Relaxed structures: P63/mmc WS2(0001) on R-3 MgTiO3(01-12)

10 cells of WS2(0001) on 3 of MgTiO3(01-12), with [1-100] along [01-1-1]; the film is strained by −0.7% and −4.4% in the plane and +1.9% along its normal. The learned potential PET-MAD placed the film on the substrate, for up to three pairs of terminations. DFT then relaxed up to 6 Å on each side of the interface, with the rest of the substrate held and the rest of the film rigid, and the same atoms of each slab alone.

The interface (30 Mg, 90 O, 80 S, 30 Ti and 40 W atoms), relaxed in r2SCAN+rVV10:
270
Lattice="0 5.4458 0 -15.1338 0 0 0 0 56" pbc="T T F"
O -10.795 3.89 7.264
O -5.751 3.89 7.264
O -0.706 3.89 7.264
O -11.695 1.094 7.389
O -6.65 1.094 7.389
O -1.605 1.094 7.389
Mg -12.48 2.95 7.695
Mg -7.435 2.95 7.695
Mg -2.391 2.95 7.695
Ti -10.278 0.079 7.789
Ti -5.234 0.079 7.789
Ti -0.189 0.079 7.789
O -14.071 1.642 8.26
O -9.027 1.642 8.26
O -3.982 1.642 8.26
O -13.549 4.521 8.412
O -8.505 4.521 8.412
O -3.46 4.521 8.412
Ti -12.718 0.558 9.143
Ti -7.674 0.558 9.143
Ti -2.629 0.558 9.143
Mg -15.068 3.153 9.154
Mg -10.023 3.153 9.154
Mg -4.978 3.153 9.154
O -10.93 5.251 9.512
O -5.886 5.251 9.512
O -0.841 5.251 9.512
O -11.895 2.476 9.634
O -6.851 2.476 9.634
O -1.806 2.476 9.634
O -13.325 0.663 10.897
O -8.28 0.663 10.897
O -3.236 0.663 10.897
O -14.285 3.347 11.034
O -9.241 3.347 11.034
O -4.196 3.347 11.034
Ti -12.599 2.595 11.33
Ti -7.554 2.595 11.33
Ti -2.51 2.595 11.33
Mg -10.093 5.286 11.351
Mg -5.049 5.286 11.351
Mg -0.004 5.286 11.351
O -11.623 3.998 12.07
O -6.578 3.998 12.07
O -1.534 3.998 12.07
O -11.073 1.432 12.156
O -6.029 1.432 12.156
O -0.984 1.432 12.156
Mg -12.611 0.131 12.881
Mg -7.567 0.131 12.881
Mg -2.522 0.131 12.881
Ti -10.089 2.844 12.887
Ti -5.045 2.844 12.887
Ti 0 2.844 12.887
O -13.453 2.078 13.176
O -8.409 2.078 13.176
O -3.364 2.078 13.176
O -14.437 4.775 13.291
O -9.393 4.775 13.291
O -4.348 4.775 13.291
O -10.786 2.989 14.616
O -5.741 2.989 14.616
O -0.697 2.989 14.616
O -11.77 0.241 14.731
O -6.725 0.241 14.731
O -1.68 0.241 14.731
Mg -12.611 2.188 15.026
Mg -7.567 2.188 15.026
Mg -2.522 2.188 15.026
Ti -10.089 4.92 15.02
Ti -5.045 4.92 15.02
Ti 0 4.92 15.02
O -14.15 0.886 15.75
O -9.105 0.886 15.75
O -4.061 0.886 15.75
O -13.595 3.769 15.848
O -8.551 3.769 15.848
O -3.506 3.769 15.848
Mg -10.089 2.467 16.573
Mg -5.045 2.467 16.573
Mg 0 2.467 16.573
Ti -12.611 5.181 16.578
Ti -7.567 5.181 16.578
Ti -2.522 5.181 16.578
O -10.931 4.414 16.867
O -5.886 4.414 16.867
O -0.842 4.414 16.867
O -11.915 1.666 16.982
O -6.87 1.666 16.982
O -1.826 1.666 16.982
O -13.308 5.325 18.307
O -8.263 5.325 18.307
O -3.219 5.325 18.307
O -14.292 2.578 18.422
O -9.247 2.578 18.422
O -4.203 2.578 18.422
Ti -12.611 1.811 18.711
Ti -7.567 1.811 18.711
Ti -2.522 1.811 18.711
Mg -10.089 4.525 18.717
Mg -5.045 4.525 18.717
Mg 0 4.525 18.717
O -11.623 3.212 19.437
O -6.58 3.214 19.437
O -1.537 3.214 19.435
O -11.075 0.65 19.529
O -6.03 0.652 19.534
O -0.986 0.653 19.53
Mg -12.609 4.805 20.244
Mg -2.52 4.809 20.246
Ti -10.099 2.051 20.27
Ti -5.056 2.057 20.269
Ti -0.009 2.056 20.269
Mg -7.565 4.805 20.251
O -13.456 1.307 20.57
O -8.412 1.303 20.57
O -3.369 1.31 20.569
O -14.423 3.989 20.702
O -9.377 3.985 20.71
O -4.334 3.994 20.707
O -10.798 2.162 21.969
O -5.759 2.183 21.969
O -0.719 2.181 21.965
O -11.771 4.832 22.077
O -6.734 4.837 22.09
O -1.685 4.85 22.081
Mg -12.665 1.505 22.447
Mg -7.623 1.502 22.444
Mg -2.583 1.523 22.441
Ti -15.037 4.101 22.454
Ti -9.982 4.083 22.465
Ti -4.949 4.108 22.456
O -14.193 0.135 23.175
O -9.151 0.121 23.2
O -4.107 0.142 23.181
O -13.672 3.007 23.34
O -8.621 3.006 23.347
O -3.579 3.03 23.345
Ti -12.438 4.554 23.794
Ti -7.391 4.569 23.833
Ti -2.342 4.583 23.81
Mg -10.194 1.692 23.939
Mg -5.154 1.715 23.913
Mg -0.117 1.712 23.923
O -11.021 3.528 24.19
O -5.963 3.559 24.218
O -0.909 3.574 24.191
O -11.903 0.752 24.311
O -6.86 0.782 24.295
O -1.834 0.801 24.298
S -12.456 1.97 26.876
S -9.436 1.958 26.861
S -6.389 1.964 26.887
S -3.388 1.958 26.864
S -0.335 1.958 26.865
S -13.953 4.681 26.851
S -10.941 4.689 26.889
S -7.915 4.677 26.863
S -4.881 4.687 26.87
S -1.883 4.675 26.881
W -0.347 0.151 28.445
W -12.453 0.165 28.466
W -9.429 0.156 28.464
W -6.398 0.157 28.459
W -3.379 0.16 28.472
W -13.963 2.882 28.465
W -10.945 2.884 28.467
W -7.913 2.876 28.458
W -4.886 2.885 28.476
W -1.864 2.873 28.452
S -0.349 1.951 30.042
S -13.972 4.688 30.049
S -7.913 4.679 30.048
S -1.855 4.676 30.046
S -12.456 1.965 30.062
S -9.426 1.96 30.051
S -6.404 1.958 30.058
S -3.369 1.964 30.06
S -10.941 4.688 30.06
S -4.891 4.689 30.064
S -13.97 0.977 33.3
S -10.943 0.977 33.3
S -7.916 0.977 33.3
S -4.889 0.977 33.3
S -1.863 0.977 33.3
S -12.456 3.7 33.3
S -9.43 3.7 33.3
S -6.403 3.7 33.3
S -3.376 3.7 33.3
S -0.349 3.7 33.3
W -12.457 0.059 34.889
W -9.43 0.059 34.889
W -6.403 0.059 34.889
W -3.376 0.059 34.889
W -0.35 0.059 34.889
W -13.97 2.782 34.889
W -10.943 2.782 34.889
W -7.916 2.782 34.889
W -4.89 2.782 34.889
W -1.863 2.782 34.889
S -13.97 0.977 36.479
S -10.943 0.977 36.479
S -7.916 0.977 36.479
S -4.889 0.977 36.479
S -1.863 0.977 36.479
S -12.456 3.699 36.479
S -9.429 3.699 36.479
S -6.403 3.699 36.479
S -3.376 3.699 36.479
S -0.349 3.699 36.479
S -12.456 0.067 39.626
S -9.43 0.067 39.626
S -6.403 0.067 39.626
S -3.376 0.067 39.626
S -0.349 0.067 39.626
S -13.97 2.79 39.626
S -10.943 2.79 39.626
S -7.916 2.79 39.626
S -4.889 2.79 39.626
S -1.863 2.79 39.626
W -13.97 0.986 41.215
W -10.943 0.986 41.215
W -7.917 0.986 41.215
W -4.89 0.986 41.215
W -1.863 0.986 41.215
W -12.457 3.709 41.215
W -9.43 3.709 41.215
W -6.403 3.709 41.215
W -3.376 3.709 41.215
W -0.35 3.709 41.215
S -12.456 0.068 42.805
S -9.429 0.068 42.805
S -6.402 0.068 42.805
S -3.376 0.068 42.805
S -0.349 0.068 42.805
S -13.969 2.791 42.805
S -10.943 2.791 42.805
S -7.916 2.791 42.805
S -4.889 2.791 42.805
S -1.862 2.791 42.805
S -13.979 0.996 45.864
S -10.952 0.996 45.864
S -7.926 0.996 45.864
S -4.899 0.996 45.864
S -1.872 0.996 45.864
S -12.466 3.719 45.864
S -9.439 3.719 45.864
S -6.412 3.719 45.864
S -3.385 3.719 45.864
S -0.359 3.719 45.864
W -12.466 0.077 47.454
W -9.44 0.077 47.454
W -6.413 0.077 47.454
W -3.386 0.077 47.454
W -0.359 0.077 47.454
W -13.98 2.8 47.454
W -10.953 2.8 47.454
W -7.926 2.8 47.454
W -4.899 2.8 47.454
W -1.873 2.8 47.454
S -13.978 0.993 49.044
S -10.951 0.993 49.044
S -7.924 0.993 49.044
S -4.897 0.993 49.044
S -1.87 0.993 49.044
S -12.464 3.716 49.044
S -9.437 3.716 49.044
S -6.411 3.716 49.044
S -3.384 3.716 49.044
S -0.357 3.716 49.044

The strained slab of P63/mmc WS2(0001) alone (80 S and 40 W atoms), relaxed in r2SCAN+rVV10:
120
Lattice="0 5.4458 0 -15.1338 0 0 0 0 35.84" pbc="T T F"
S -12.459 1.956 6.809
S -9.432 1.956 6.809
S -6.405 1.956 6.809
S -3.378 1.956 6.809
S -0.352 1.956 6.809
S -13.972 4.679 6.809
S -10.945 4.679 6.809
S -7.918 4.679 6.809
S -4.892 4.679 6.809
S -1.865 4.679 6.809
W -12.459 0.152 8.401
W -9.432 0.152 8.401
W -6.405 0.152 8.401
W -3.378 0.152 8.401
W -0.352 0.152 8.401
W -13.972 2.875 8.401
W -10.945 2.875 8.401
W -7.919 2.875 8.401
W -4.892 2.875 8.401
W -1.865 2.875 8.401
S -12.459 1.956 9.992
S -9.432 1.956 9.992
S -6.405 1.956 9.992
S -3.379 1.956 9.992
S -0.352 1.956 9.992
S -13.972 4.679 9.992
S -10.945 4.679 9.992
S -7.919 4.679 9.992
S -4.892 4.679 9.992
S -1.865 4.679 9.992
S -13.973 1.005 13.144
S -10.947 1.005 13.144
S -7.92 1.005 13.144
S -4.893 1.005 13.144
S -1.866 1.005 13.144
S -12.46 3.728 13.144
S -9.433 3.728 13.144
S -6.407 3.728 13.144
S -3.38 3.728 13.144
S -0.353 3.728 13.144
W -12.46 0.087 14.733
W -9.434 0.087 14.733
W -6.407 0.087 14.733
W -3.38 0.087 14.733
W -0.353 0.087 14.733
W -13.974 2.81 14.733
W -10.947 2.81 14.733
W -7.92 2.81 14.733
W -4.894 2.81 14.733
W -1.867 2.81 14.733
S -13.973 1.004 16.323
S -10.946 1.004 16.323
S -7.92 1.004 16.323
S -4.893 1.004 16.323
S -1.866 1.004 16.323
S -12.46 3.727 16.323
S -9.433 3.727 16.323
S -6.406 3.727 16.323
S -3.38 3.727 16.323
S -0.353 3.727 16.323
S -12.46 0.095 19.47
S -9.433 0.095 19.47
S -6.407 0.095 19.47
S -3.38 0.095 19.47
S -0.353 0.095 19.47
S -13.974 2.818 19.47
S -10.947 2.818 19.47
S -7.92 2.818 19.47
S -4.893 2.818 19.47
S -1.867 2.818 19.47
W -13.974 1.014 21.059
W -10.947 1.014 21.059
W -7.92 1.014 21.059
W -4.894 1.014 21.059
W -1.867 1.014 21.059
W -12.461 3.736 21.059
W -9.434 3.736 21.059
W -6.407 3.736 21.059
W -3.38 3.736 21.059
W -0.353 3.736 21.059
S -12.46 0.096 22.648
S -9.433 0.096 22.648
S -6.406 0.096 22.648
S -3.38 0.096 22.648
S -0.353 0.096 22.648
S -13.973 2.818 22.648
S -10.946 2.818 22.648
S -7.92 2.818 22.648
S -4.893 2.818 22.648
S -1.866 2.818 22.648
S -13.983 1.024 25.708
S -10.956 1.024 25.708
S -7.929 1.024 25.708
S -4.902 1.024 25.708
S -1.876 1.024 25.708
S -12.469 3.746 25.708
S -9.443 3.746 25.708
S -6.416 3.746 25.708
S -3.389 3.746 25.708
S -0.362 3.746 25.708
W -12.47 0.105 27.298
W -9.443 0.105 27.298
W -6.417 0.105 27.298
W -3.39 0.105 27.298
W -0.363 0.105 27.298
W -13.983 2.828 27.298
W -10.957 2.828 27.298
W -7.93 2.828 27.298
W -4.903 2.828 27.298
W -1.876 2.828 27.298
S -13.981 1.02 28.888
S -10.955 1.02 28.888
S -7.928 1.02 28.888
S -4.901 1.02 28.888
S -1.874 1.02 28.888
S -12.468 3.743 28.888
S -9.441 3.743 28.888
S -6.415 3.743 28.888
S -3.388 3.743 28.888
S -0.361 3.743 28.888
